Relaxed crystal structures

NaHg7 (Fm-3m), relaxed in r2SCAN:
{"group": "Fm-3m", "cell": {"a": 9.386}, "sites": [["Na", "4a", 0, 0, 0], ["Hg", "4b", 0.5, 0.5, 0.5], ["Hg", "24d", 0, 0.25, 0.25]]}

Co7Pt (Fm-3m), relaxed in r2SCAN:
{"group": "Fm-3m", "cell": {"a": 7.182}, "sites": [["Co", "4a", 0, 0, 0], ["Co", "24d", 0, 0.25, 0.25], ["Pt", "4b", 0.5, 0.5, 0.5]]}

Na7Tl (Fm-3m), relaxed in r2SCAN:
{"group": "Fm-3m", "cell": {"a": 10.203}, "sites": [["Na", "4a", 0, 0, 0], ["Na", "24d", 0, 0.25, 0.25], ["Tl", "4b", 0.5, 0.5, 0.5]]}

Pt7In (Fm-3m), relaxed in r2SCAN:
{"group": "Fm-3m", "cell": {"a": 7.953}, "sites": [["Pt", "4a", 0, 0, 0], ["Pt", "24d", 0, 0.25, 0.25], ["In", "4b", 0.5, 0.5, 0.5]]}
